Relaxed point defects in Sn3GeO8 (Immm)

Each is one defect in a periodic cell, named by the atoms that it adds and removes. Nearby atoms may have rearranged, and its site needn't be the most stable one. Unless it was free, the lattice is the bulk crystal's, which may come from another functional.

One interstitial Se atom (Ge8O64SeSn24, charge -2), loosely relaxed in r2SCAN:
97
Lattice="6.2385 6.609 -6.627 6.2385 6.609 6.627 6.2385 -6.609 -6.627" pbc="T T T"
Sn 10.881 0.077 -9.954
Sn 9.355 -3.255 -9.903
O 9.331 1.358 -9.904
O 12.477 1.382 -9.923
Ge 12.478 3.302 -9.906
O 11.007 3.273 -8.66
O 13.949 3.272 -8.659
O 7.892 -0.013 -7.864
O 10.837 0.018 -7.893
Ge 9.402 -0.042 -6.677
O 6.238 -4.592 -6.625
Sn 7.808 -3.287 -6.606
O 6.239 -1.998 -6.585
O 9.395 -2.008 -6.649
O 9.355 1.943 -6.622
O 12.478 1.996 -6.619
Sn 7.782 3.284 -6.62
Sn 10.91 3.296 -6.6
Sn 14.046 3.296 -6.599
O 6.239 4.619 -6.555
Ge 9.362 6.577 -6.601
Sn 12.478 6.584 -6.58
Ge 15.592 6.577 -6.601
Sn 6.238 0.018 -6.459
O 9.326 4.61 -6.535
O 12.478 4.576 -6.546
O 15.63 4.61 -6.536
O 8.137 -0.235 -5.442
O 10.852 0.005 -5.381
O 7.903 6.66 -5.379
O 17.052 6.66 -5.379
O 10.809 6.612 -5.328
O 14.147 6.611 -5.328
O 6.237 0.79 -4.602
O 4.765 -3.334 -4.539
O 7.712 -3.334 -4.539
O 4.784 3.348 -4.544
O 7.694 3.347 -4.545
O 11.02 3.298 -4.531
O 13.934 3.298 -4.531
Sn 4.7 -0.014 -3.426
Sn 7.778 -0.012 -3.427
O 6.239 5.41 -3.42
O 9.375 5.367 -3.373
O 15.58 5.367 -3.372
Sn 3.117 -3.251 -3.282
Sn 9.36 -3.251 -3.281
O 6.239 -1.451 -3.26
O 3.116 -1.269 -3.257
O 9.36 -1.269 -3.26
Sn 10.904 0.037 -3.307
O 3.127 1.34 -3.298
O 9.352 1.341 -3.296
O 12.477 1.375 -3.277
Ge 12.477 3.33 -3.295
Sn 9.361 3.355 -3.276
Ge 6.24 3.578 -3.345
O 12.477 5.282 -3.328
Sn 10.934 6.647 -3.273
Sn 14.021 6.647 -3.273
Sn 7.835 6.687 -3.327
O 9.385 7.967 -3.277
O 12.477 8.009 -3.287
Se 6.242 1.589 -2.249
O 11.021 9.985 -2.053
O 13.934 9.986 -2.053
O 11.035 3.343 -2.048
O 13.92 3.343 -2.048
O 4.673 3.709 -2.014
O 7.802 3.712 -2.015
O 7.878 6.628 -1.266
O 4.514 -0.208 -1.164
O 7.963 -0.208 -1.163
O 1.656 -0.012 -1.233
O 10.821 -0.013 -1.233
O 10.824 6.597 -1.237
O 12.477 8.625 -0.228
Sn 12.477 0.009 -0.009
O 3.135 1.941 -0.025
O 9.343 1.94 -0.026
Sn 4.697 3.287 0.028
Sn 7.78 3.286 0.026
Sn 10.908 3.323 0.021
O 6.239 4.605 0.032
O 9.32 4.599 -0.027
Sn 6.239 6.602 0.016
Ge 9.314 6.566 -0.05
O 9.362 8.551 0.008
Sn 10.934 9.894 0.008
O 6.239 2 0.44
O 10.577 6.364 1.185
O 7.864 6.612 1.245
O 4.762 3.394 2.107
O 7.715 3.394 2.106
Ge 6.239 3.355 3.325
O 6.238 5.314 3.336
Sn 7.811 6.646 3.32

One interstitial Se atom (Ge8O64SeSn24), loosely relaxed in r2SCAN:
97
Lattice="6.2385 6.609 -6.627 6.2385 6.609 6.627 6.2385 -6.609 -6.627" pbc="T T T"
O 11.264 -0.445 -11.688
O 12.458 1.364 -9.907
Sn 9.376 3.297 -9.928
Sn 10.963 -0.081 -9.723
O 9.387 1.289 -9.625
O 11.039 3.348 -8.709
O 13.94 3.306 -8.704
O 7.914 -0.035 -7.872
O 10.827 -0.052 -7.753
Ge 15.444 6.252 -6.939
Sn 7.829 -3.299 -6.655
O 6.28 2.013 -6.65
O 15.567 4.507 -6.655
O 12.472 4.585 -6.68
O 9.371 -1.964 -6.59
O 6.315 -1.944 -6.619
Ge 9.345 0.008 -6.613
O 9.361 1.97 -6.633
O 12.418 1.984 -6.644
Sn 13.984 3.212 -6.645
Sn 7.817 3.323 -6.642
Sn 10.905 3.325 -6.638
O 9.358 4.666 -6.638
Sn 12.398 6.608 -6.61
O 7.908 0.047 -5.405
O 10.795 0.027 -5.358
O 13.955 6.442 -5.387
O 7.913 6.627 -5.382
O 10.769 6.611 -5.372
O 7.692 -3.328 -4.573
O 4.795 -3.176 -4.584
O 4.811 3.322 -4.57
O 7.697 3.321 -4.57
O 11.019 3.307 -4.574
O 13.93 3.283 -4.589
Sn 7.793 0.032 -3.389
Ge 6.248 -3.283 -3.324
O 6.256 -1.328 -3.348
O 9.328 -1.304 -3.331
Sn 4.68 -0.008 -3.331
Sn 10.929 -0.029 -3.344
O 3.136 1.31 -3.312
O 9.375 1.298 -3.269
O 12.474 1.347 -3.298
O 6.23 1.358 -3.327
Ge 6.251 3.315 -3.302
Sn 9.356 3.306 -3.309
Ge 12.49 3.325 -3.336
O 9.351 5.313 -3.294
O 12.482 5.272 -3.297
O 15.597 5.31 -3.323
Sn 7.8 6.631 -3.303
Sn 10.921 6.603 -3.31
Sn 14.051 6.623 -3.342
O 9.368 7.915 -3.301
O 12.481 7.962 -3.302
O 6.318 5.236 -3.064
O 4.771 3.317 -2.074
O 7.681 3.284 -2.085
O 13.958 3.334 -2.104
O 11.054 3.38 -2.113
O 11.027 9.923 -2.084
O 13.938 9.94 -2.088
O 10.854 -0.247 -1.33
O 7.788 -0.051 -1.335
O 1.68 -0.003 -1.254
O 4.552 -0.001 -1.254
O 10.831 6.633 -1.254
O 7.894 6.682 -1.217
O 9.323 2.298 -0.341
O 12.523 2.054 -0.139
Sn 10.965 3.487 -0.079
O 12.514 11.214 -0.08
Sn 0.029 0.022 -0.026
Ge 3.105 0.007 0.003
O 3.128 1.951 -0.012
O 6.253 2.014 -0.025
Sn 4.68 3.282 -0.009
Sn 7.755 3.431 -0.021
O 6.194 4.638 0.045
O 9.352 4.791 0.016
Sn 12.491 6.647 -0.036
Ge 9.371 6.667 0.001
O 9.386 8.575 0.002
Sn 10.977 9.898 -0.014
Sn 6.257 6.618 0.073
Se 10.166 1.103 1.04
O 10.847 6.66 1.234
O 7.912 6.681 1.27
O 7.735 3.24 2.047
O 4.793 3.29 2.059
O 6.274 5.25 3.22
Sn 3.123 3.302 3.293
Ge 6.253 3.3 3.301
O 9.356 5.309 3.296
Sn 7.812 6.623 3.323
Sn 9.367 9.916 3.281

One interstitial Se atom (Ge8O64SeSn24, charge +2), loosely relaxed in r2SCAN:
97
Lattice="6.2385 6.609 -6.627 6.2385 6.609 6.627 6.2385 -6.609 -6.627" pbc="T T T"
Sn 10.888 0.004 -9.958
O 9.359 -1.314 -9.939
O 12.426 1.38 -9.913
O 11.015 3.34 -8.705
O 13.935 3.296 -8.716
O 7.902 0.005 -7.898
O 10.814 0.01 -7.896
O 9.359 -1.902 -6.66
Ge 9.358 0.006 -6.653
Sn 12.461 -0.013 -6.664
O 9.358 1.917 -6.66
O 12.542 1.966 -6.663
Sn 7.746 3.19 -6.661
Sn 10.971 3.188 -6.661
O 6.26 -4.61 -6.643
Sn 7.754 -3.19 -6.616
Sn 14.051 3.32 -6.648
O 9.359 4.473 -6.561
O 12.465 4.589 -6.64
O 15.597 4.655 -6.638
Ge 9.358 5.977 -5.627
O 7.898 -0.001 -5.415
O 10.819 0.003 -5.416
O 14.17 6.606 -5.395
O 17.025 6.608 -5.395
O 7.699 6.577 -5.264
O 11.018 6.579 -5.265
O 4.776 -3.283 -4.579
O 7.672 -3.298 -4.565
O 4.795 3.336 -4.575
O 7.689 3.325 -4.596
O 11.026 3.323 -4.596
O 13.921 3.337 -4.574
O 9.359 5.37 -3.738
Sn 4.718 0 -3.47
O 6.257 -1.346 -3.393
O 9.36 -1.309 -3.361
O 9.357 1.296 -3.355
O 6.267 1.361 -3.402
O 12.452 1.362 -3.402
Sn 9.358 3.281 -3.361
O 9.358 7.886 -3.37
Ge 6.229 -3.278 -3.328
O 3.121 -1.258 -3.273
Sn 7.81 -0.008 -3.349
Sn 10.906 -0.005 -3.349
Ge 6.236 3.309 -3.333
Ge 12.48 3.31 -3.334
O 12.5 5.268 -3.252
Sn 14.067 6.611 -3.332
O 15.596 7.934 -3.324
O 12.531 7.989 -3.285
O 6.214 5.269 -3.249
Sn 7.721 6.678 -3.219
Sn 10.996 6.681 -3.218
O 4.757 3.229 -2.062
O 13.96 3.231 -2.063
O 7.72 3.346 -2.106
O 10.996 3.343 -2.108
O 11.019 9.903 -2.089
O 13.94 9.951 -2.078
O 1.415 -0.047 -1.405
O 4.823 -0.038 -1.404
O 7.935 -0.011 -1.283
O 10.782 -0.007 -1.281
O 7.933 6.559 -1.257
O 10.783 6.56 -1.256
Se 3.12 0.707 -0.919
Sn 6.329 -0.013 -0.026
Ge 9.358 -0.007 -0.028
Sn 12.39 -0.014 -0.025
O 9.358 1.937 -0.033
O 6.22 2.001 -0.016
Sn 7.809 3.274 -0.02
Sn 10.91 3.271 -0.022
Sn 4.724 3.418 0.011
O 6.292 4.62 -0.05
O 9.36 4.626 -0.027
O 12.423 4.62 -0.048
Ge 9.358 6.591 -0.015
Sn 12.495 6.596 -0.039
O 9.357 8.556 -0.028
O 12.415 8.574 -0.036
Sn 10.903 9.926 -0.021
O 12.488 11.196 -0.015
O 3.12 2.158 0.305
O 7.897 6.566 1.162
O 10.82 6.57 1.162
O 7.701 3.328 2.049
O 4.806 3.308 2.062
O 9.358 7.9 3.073
O 6.218 5.264 3.231
Sn 7.76 6.607 3.156
Sn 3.119 3.304 3.284
Ge 6.248 3.333 3.299
Sn 9.358 3.333 3.292
Sn 9.359 9.907 3.268

One interstitial Se atom (Ge8O64SeSn24, charge +4), loosely relaxed in r2SCAN:
97
Lattice="6.2385 6.609 -6.627 6.2385 6.609 6.627 6.2385 -6.609 -6.627" pbc="T T T"
Sn 10.875 -0.081 -9.955
O 9.369 1.281 -9.924
O 12.431 1.255 -9.868
Ge 12.429 3.115 -9.82
O 10.996 3.356 -8.694
O 13.893 3.294 -8.624
O 7.898 0.038 -7.87
O 10.83 -0.03 -7.911
Se 7.807 -4.251 -7.123
Ge 9.424 0.123 -6.742
O 9.375 1.987 -6.668
O 9.292 4.638 -6.68
O 6.28 -1.96 -6.58
O 9.333 -1.892 -6.564
O 12.44 1.999 -6.635
Sn 7.771 3.245 -6.634
Sn 10.926 3.344 -6.638
Sn 14.01 3.275 -6.56
O 6.254 4.557 -6.635
O 12.487 4.607 -6.551
O 15.558 4.627 -6.562
Ge 9.435 6.489 -6.626
Sn 12.469 6.609 -6.614
Ge 15.569 6.601 -6.607
O 7.884 6.682 -5.458
O 10.793 0.027 -5.415
O 7.848 0.096 -5.387
O 10.814 6.562 -5.395
O 14.129 6.639 -5.378
O 17.015 6.591 -5.38
Sn 7.8 -1.905 -5.267
O 4.819 -3.35 -4.551
O 7.68 3.209 -4.562
O 4.801 3.303 -4.566
O 10.953 3.303 -4.588
O 13.908 3.249 -4.492
O 7.665 -3.637 -4.427
O 6.378 -1.357 -3.564
O 9.158 -1.379 -3.561
Sn 4.659 -0.065 -3.374
Sn 10.884 -0.077 -3.36
Sn 3.172 3.279 -3.366
Ge 12.376 3.272 -3.399
O 6.239 5.24 -3.384
O 9.324 5.276 -3.413
Sn 10.904 6.533 -3.351
O 3.131 1.283 -3.322
O 9.401 1.293 -3.284
O 12.413 1.334 -3.331
O 6.14 1.363 -3.264
Ge 6.227 3.327 -3.303
Sn 9.328 3.302 -3.302
O 12.497 5.213 -3.283
O 15.533 5.264 -3.289
Sn 7.793 6.575 -3.346
Sn 14.025 6.621 -3.332
O 9.365 7.843 -3.315
O 12.432 7.918 -3.287
Ge 12.474 9.884 -3.322
Sn 7.758 0.216 -3.164
Sn 9.38 9.797 -3.115
O 7.674 3.258 -2.07
O 4.766 3.384 -2.057
O 11.018 3.364 -2.076
O 13.915 9.88 -2.076
O 13.951 3.099 -2.042
O 11.046 9.957 -2.028
O 4.62 -0.185 -1.296
O 10.728 -0.166 -1.285
O 10.73 6.543 -1.309
O 7.887 6.577 -1.279
O 7.889 -0.042 -1.208
O 1.614 0.403 -1.225
O 12.296 1.873 -0.266
O 3.327 1.811 -0.238
Sn 12.365 6.684 -0.172
O 9.374 1.948 -0.031
O 6.197 1.997 -0.011
Sn 7.78 3.266 0.003
Sn 4.687 3.366 0.028
Sn 10.902 3.359 0.006
O 6.252 4.615 0.033
O 9.325 4.639 0.019
Sn 6.241 6.611 -0.035
Ge 9.313 6.594 -0.032
O 9.344 8.556 -0.041
O 12.428 8.622 -0.014
Sn 10.884 9.918 0.026
Sn 12.369 13.094 0.008
O 7.887 6.64 1.203
O 10.789 6.596 1.192
O 4.721 3.298 2.108
O 7.666 3.258 2.064
Sn 7.773 6.645 3.214
Sn 9.328 3.284 3.288
O 6.245 5.262 3.329
O 9.295 5.3 3.334

One interstitial Se atom (Ge8O64SeSn24, charge +3, atomic moments summing to 0.9 μB), loosely relaxed in r2SCAN:
97
Lattice="6.2385 6.609 -6.627 6.2385 6.609 6.627 6.2385 -6.609 -6.627" pbc="T T T"
O 9.358 -1.299 -9.926
Sn 10.886 0.01 -9.945
O 9.358 1.334 -9.938
O 12.413 1.393 -9.938
O 11.02 3.342 -8.704
O 13.927 3.292 -8.735
O 7.9 -0.014 -7.885
O 10.816 -0.014 -7.885
Sn 7.737 -3.221 -6.655
O 9.358 -1.97 -6.657
O 9.359 1.891 -6.657
O 12.551 1.958 -6.661
Sn 7.745 3.155 -6.669
Sn 10.972 3.155 -6.669
Sn 14.047 3.332 -6.662
O 6.273 4.595 -6.65
O 12.444 4.595 -6.65
O 15.597 4.662 -6.664
O 6.236 -4.608 -6.598
Sn 6.258 -0.021 -6.64
Ge 9.358 -0.031 -6.645
O 9.358 4.456 -6.601
Sn 12.577 6.599 -6.61
Sn 18.616 6.598 -6.611
Ge 9.358 5.804 -5.469
O 7.908 -0.029 -5.408
O 10.809 -0.029 -5.408
O 14.183 6.599 -5.382
O 17.011 6.599 -5.382
O 7.762 6.588 -5.272
O 10.955 6.588 -5.272
O 7.703 -3.336 -4.6
O 4.763 -3.248 -4.571
O 4.782 3.326 -4.59
O 13.934 3.326 -4.59
O 7.716 3.361 -4.605
O 10.999 3.362 -4.605
O 9.358 5.349 -3.652
Sn 4.737 0.011 -3.477
O 6.283 1.369 -3.459
O 12.434 1.369 -3.46
O 6.259 -1.348 -3.393
O 9.358 1.281 -3.362
Ge 6.241 3.323 -3.353
Ge 12.474 3.323 -3.353
Sn 15.596 3.33 -3.353
O 9.359 7.888 -3.355
Ge 6.23 -3.275 -3.346
Sn 9.358 -3.3 -3.345
O 9.358 -1.311 -3.336
Sn 7.811 -0.011 -3.338
Sn 10.906 -0.011 -3.338
O 3.119 1.301 -3.306
Sn 9.358 3.251 -3.319
O 6.227 5.29 -3.29
O 12.489 5.289 -3.289
Sn 14.068 6.619 -3.318
O 12.542 8.002 -3.311
O 3.12 -1.223 -3.17
Sn 7.71 6.713 -3.2
Sn 11.007 6.713 -3.201
O 4.792 3.272 -2.092
O 7.708 3.333 -2.105
O 11.008 3.332 -2.105
O 13.924 3.271 -2.092
O 11.029 9.901 -2.108
O 13.935 9.951 -2.076
O 1.35 0.143 -1.416
O 4.889 0.141 -1.416
O 7.926 0.002 -1.271
O 10.79 0.002 -1.271
O 7.921 6.561 -1.245
O 10.796 6.561 -1.245
Se 3.12 0.453 -0.919
O 3.12 2.046 -0.116
Ge 9.358 -0.002 -0.034
O 9.358 1.944 -0.032
O 6.242 2.002 0.029
Sn 7.816 3.285 -0.014
Sn 10.901 3.285 -0.014
Sn 4.741 3.388 -0.028
O 6.296 4.617 -0.031
O 9.358 4.642 -0.033
O 12.421 4.617 -0.031
Sn 6.22 6.588 -0.013
Ge 9.359 6.606 -0.03
O 9.358 8.568 -0.045
O 12.404 8.567 -0.034
Sn 10.908 9.941 -0.036
O 7.922 6.599 1.176
O 10.795 6.6 1.176
O 4.775 3.272 2.027
O 7.715 3.362 2.056
O 6.219 5.261 3.234
Sn 7.74 6.62 3.15
Ge 6.248 3.334 3.281
Sn 9.358 3.343 3.31
